Relaxed structures: Pm-3m TmMg(100) on Fm-3m Pt(100)

5 cells of TmMg(100) on 9 of Pt(100), with [02-1] along [011]; the film is strained by −0.1% and −0.1% in the plane and +0.2% along its normal. The learned potential PET-MAD placed the film on the substrate, for up to three pairs of terminations. DFT then relaxed up to 6 Å on each side of the interface, with the rest of the substrate held and the rest of the film rigid, and the same atoms of each slab alone.

The interface (20 Mg, 54 Pt and 20 Tm atoms), relaxed in r2SCAN+rVV10:
94
Lattice="8.3482 0 0 0 8.3482 0 0 0 40.32" pbc="T T F"
Pt 1.392 1.393 7.315
Pt 4.175 1.393 7.315
Pt 6.957 1.393 7.315
Pt 1.392 4.176 7.315
Pt 4.175 4.176 7.315
Pt 6.957 4.176 7.315
Pt 1.392 6.959 7.315
Pt 4.175 6.959 7.315
Pt 6.957 6.959 7.315
Pt 0 0 9.228
Pt 2.783 0 9.228
Pt 5.565 0 9.228
Pt 0 2.783 9.228
Pt 2.783 2.783 9.228
Pt 5.565 2.783 9.228
Pt 0 5.565 9.228
Pt 2.783 5.565 9.228
Pt 5.565 5.565 9.228
Pt 1.39 1.391 11.189
Pt 4.173 1.391 11.189
Pt 6.956 1.391 11.189
Pt 1.39 4.174 11.189
Pt 4.173 4.174 11.189
Pt 6.956 4.174 11.189
Pt 1.39 6.957 11.189
Pt 4.173 6.957 11.189
Pt 6.956 6.957 11.189
Pt 2.782 0.003 13.142
Pt 5.568 0.003 13.113
Pt 2.77 2.787 13.114
Pt 5.568 2.808 13.135
Pt 8.322 2.782 13.144
Pt 8.346 5.542 13.146
Pt 2.784 5.564 13.114
Pt 5.589 5.561 13.138
Pt 8.344 8.338 13.115
Pt 4.215 1.476 15.042
Pt 4.249 6.913 15.045
Pt 6.92 1.319 15.143
Pt 1.31 1.424 15.057
Pt 4.107 4.21 15.142
Pt 6.958 4.175 15.129
Pt 1.354 6.888 15.059
Pt 1.446 4.138 15.152
Pt 6.995 7.009 15.155
Pt 2.802 0.012 16.686
Pt 8.274 2.696 17.102
Pt 5.49 2.841 17.099
Pt 0.08 5.514 17.123
Pt 5.61 5.624 17.113
Pt 2.808 2.674 17.41
Pt 2.749 5.673 17.423
Pt 5.47 8.3 17.381
Pt 0.133 0.022 17.476
Tm 6.598 1.6 19.126
Tm 1.127 3.821 19.13
Tm 4.393 4.464 19.138
Tm 7.237 6.682 19.143
Tm 2.657 8.166 19.148
Mg 3.527 2.275 21.335
Mg 0.356 0.741 21.375
Mg 6.927 4.108 21.399
Mg 1.909 5.886 21.425
Mg 5.089 7.476 21.378
Tm 6.096 1.584 23.203
Tm 1.08 3.286 23.217
Tm 4.389 4.891 23.196
Tm 7.697 6.626 23.208
Tm 2.727 8.275 23.34
Mg 0.224 0.759 25.017
Mg 3.563 2.428 25.017
Mg 6.902 4.098 25.017
Mg 1.893 5.768 25.017
Mg 5.233 7.437 25.017
Tm 6.067 1.593 26.888
Tm 1.058 3.263 26.888
Tm 4.398 4.933 26.888
Tm 7.737 6.602 26.888
Tm 2.728 8.272 26.888
Mg 0.226 0.758 28.8
Mg 3.565 2.428 28.8
Mg 6.905 4.098 28.8
Mg 1.896 5.767 28.8
Mg 5.235 7.437 28.8
Tm 6.068 1.592 30.751
Tm 1.059 3.261 30.751
Tm 4.399 4.931 30.751
Tm 7.738 6.601 30.751
Tm 2.729 8.27 30.751
Mg 0.227 0.757 32.747
Mg 3.566 2.427 32.747
Mg 6.905 4.096 32.747
Mg 1.896 5.766 32.747
Mg 5.236 7.436 32.747

The strained slab of Pm-3m TmMg(100) alone (20 Mg and 20 Tm atoms), relaxed in r2SCAN+rVV10:
40
Lattice="8.3482 0 0 0 8.3482 0 0 0 26.88" pbc="T T F"
Tm 6.059 1.589 7.057
Tm 1.05 3.258 7.057
Tm 4.389 4.928 7.057
Tm 7.728 6.597 7.057
Tm 2.719 8.267 7.057
Mg 0.215 0.753 8.814
Mg 3.554 2.423 8.814
Mg 6.893 4.093 8.814
Mg 1.884 5.762 8.814
Mg 5.224 7.432 8.814
Tm 6.059 1.588 10.631
Tm 1.05 3.258 10.631
Tm 4.389 4.928 10.631
Tm 7.728 6.597 10.631
Tm 2.719 8.267 10.631
Mg 0.215 0.753 12.457
Mg 3.554 2.423 12.457
Mg 6.893 4.093 12.457
Mg 1.884 5.762 12.457
Mg 5.224 7.432 12.457
Tm 6.059 1.588 14.328
Tm 1.05 3.258 14.328
Tm 4.389 4.928 14.328
Tm 7.728 6.597 14.328
Tm 2.719 8.267 14.328
Mg 0.217 0.753 16.24
Mg 3.557 2.423 16.24
Mg 6.896 4.092 16.24
Mg 1.887 5.762 16.24
Mg 5.226 7.432 16.24
Tm 6.059 1.587 18.191
Tm 1.05 3.256 18.191
Tm 4.39 4.926 18.191
Tm 7.729 6.596 18.191
Tm 2.72 8.265 18.191
Mg 0.218 0.752 20.187
Mg 3.557 2.421 20.187
Mg 6.896 4.091 20.187
Mg 1.887 5.761 20.187
Mg 5.227 7.431 20.187

The interface (20 Mg, 54 Pt and 20 Tm atoms), relaxed in r2SCAN+rVV10:
94
Lattice="8.3482 0 0 0 8.3482 0 0 0 38.4" pbc="T T F"
Pt 1.392 1.393 6.972
Pt 4.175 1.393 6.972
Pt 6.957 1.393 6.972
Pt 1.392 4.176 6.972
Pt 4.175 4.176 6.972
Pt 6.957 4.176 6.972
Pt 1.392 6.959 6.972
Pt 4.175 6.959 6.972
Pt 6.957 6.959 6.972
Pt 0 0 8.884
Pt 2.783 0 8.884
Pt 5.565 0 8.884
Pt 0 2.783 8.884
Pt 2.783 2.783 8.884
Pt 5.565 2.783 8.884
Pt 0 5.565 8.884
Pt 2.783 5.565 8.884
Pt 5.565 5.565 8.884
Pt 1.39 1.391 10.846
Pt 4.173 1.391 10.846
Pt 6.956 1.391 10.846
Pt 1.39 4.174 10.846
Pt 4.173 4.174 10.846
Pt 6.956 4.174 10.846
Pt 1.39 6.957 10.846
Pt 4.173 6.957 10.846
Pt 6.956 6.957 10.846
Pt 2.788 0.007 12.785
Pt 5.558 0.001 12.796
Pt 0.004 2.82 12.771
Pt 2.798 2.781 12.778
Pt 5.569 2.766 12.788
Pt 2.748 5.577 12.769
Pt 5.603 5.563 12.776
Pt 8.345 5.571 12.837
Pt 8.338 8.313 12.775
Pt 1.385 1.403 14.636
Pt 4.189 4.182 14.648
Pt 6.973 1.375 14.681
Pt 4.161 6.941 14.668
Pt 6.978 4.112 14.807
Pt 1.462 4.218 14.797
Pt 6.902 6.947 14.84
Pt 1.358 7.019 14.826
Pt 4.175 1.384 14.888
Pt 8.324 5.543 16.781
Pt 2.3 0.409 16.945
Pt 0.533 2.68 16.867
Pt 3.187 3.225 16.949
Pt 5.417 5.011 16.921
Pt 2.934 6.121 16.947
Pt 7.766 0.207 17.008
Pt 5.977 2.37 16.986
Pt 5.146 7.892 16.983
Mg 4.133 1.376 18.319
Mg 7.383 3.805 18.519
Mg 1.721 4.595 18.494
Mg 6.604 6.506 18.511
Mg 0.943 7.272 18.48
Tm 1.502 1.827 19.34
Tm 4.621 3.988 19.38
Tm 3.677 7.131 19.431
Tm 6.708 0.886 19.478
Tm 0.012 5.572 20.749
Mg 4.129 1.399 21.622
Mg 7.455 2.924 21.786
Mg 2.651 4.666 21.788
Mg 5.694 6.443 21.786
Mg 0.885 8.226 21.79
Tm 6.668 0.556 23.758
Tm 1.659 2.226 23.758
Tm 4.998 3.896 23.758
Tm 8.338 5.565 23.758
Tm 3.329 7.235 23.758
Mg 4.163 1.391 25.629
Mg 7.503 3.061 25.629
Mg 2.494 4.73 25.629
Mg 5.833 6.4 25.629
Mg 0.824 8.07 25.629
Tm 6.664 0.555 27.573
Tm 1.655 2.225 27.573
Tm 4.995 3.895 27.573
Tm 8.334 5.564 27.573
Tm 3.325 7.234 27.573
Mg 4.165 1.393 29.507
Mg 7.505 3.063 29.507
Mg 2.495 4.732 29.507
Mg 5.835 6.402 29.507
Mg 0.826 8.072 29.507
Tm 6.669 0.555 31.39
Tm 1.66 2.224 31.39
Tm 4.999 3.894 31.39
Tm 8.338 5.564 31.39
Tm 3.329 7.233 31.39

The strained slab of Pm-3m TmMg(100) alone (20 Mg and 20 Tm atoms), relaxed in r2SCAN+rVV10:
40
Lattice="8.3482 0 0 0 8.3482 0 0 0 26.88" pbc="T T F"
Mg 4.197 1.437 6.849
Mg 7.536 3.107 6.849
Mg 2.526 4.777 6.849
Mg 5.867 6.447 6.849
Mg 0.857 8.115 6.849
Tm 6.701 0.603 8.851
Tm 1.693 2.272 8.85
Tm 5.031 3.942 8.85
Tm 0.022 5.612 8.851
Tm 3.362 7.282 8.851
Mg 4.196 1.438 10.723
Mg 7.535 3.107 10.723
Mg 2.526 4.777 10.723
Mg 5.866 6.447 10.723
Mg 0.857 8.116 10.723
Tm 6.7 0.603 12.554
Tm 1.691 2.272 12.554
Tm 5.031 3.942 12.554
Tm 0.022 5.612 12.554
Tm 3.361 7.282 12.554
Mg 4.196 1.438 14.426
Mg 7.535 3.107 14.426
Mg 2.526 4.777 14.426
Mg 5.865 6.447 14.426
Mg 0.857 8.116 14.426
Tm 6.697 0.602 16.369
Tm 1.688 2.272 16.369
Tm 5.027 3.942 16.369
Tm 0.018 5.611 16.369
Tm 3.357 7.281 16.369
Mg 4.198 1.44 18.304
Mg 7.537 3.109 18.304
Mg 2.528 4.779 18.304
Mg 5.867 6.449 18.304
Mg 0.858 8.118 18.304
Tm 6.701 0.601 20.186
Tm 1.692 2.271 20.186
Tm 5.032 3.941 20.186
Tm 0.023 5.61 20.186
Tm 3.362 7.28 20.186
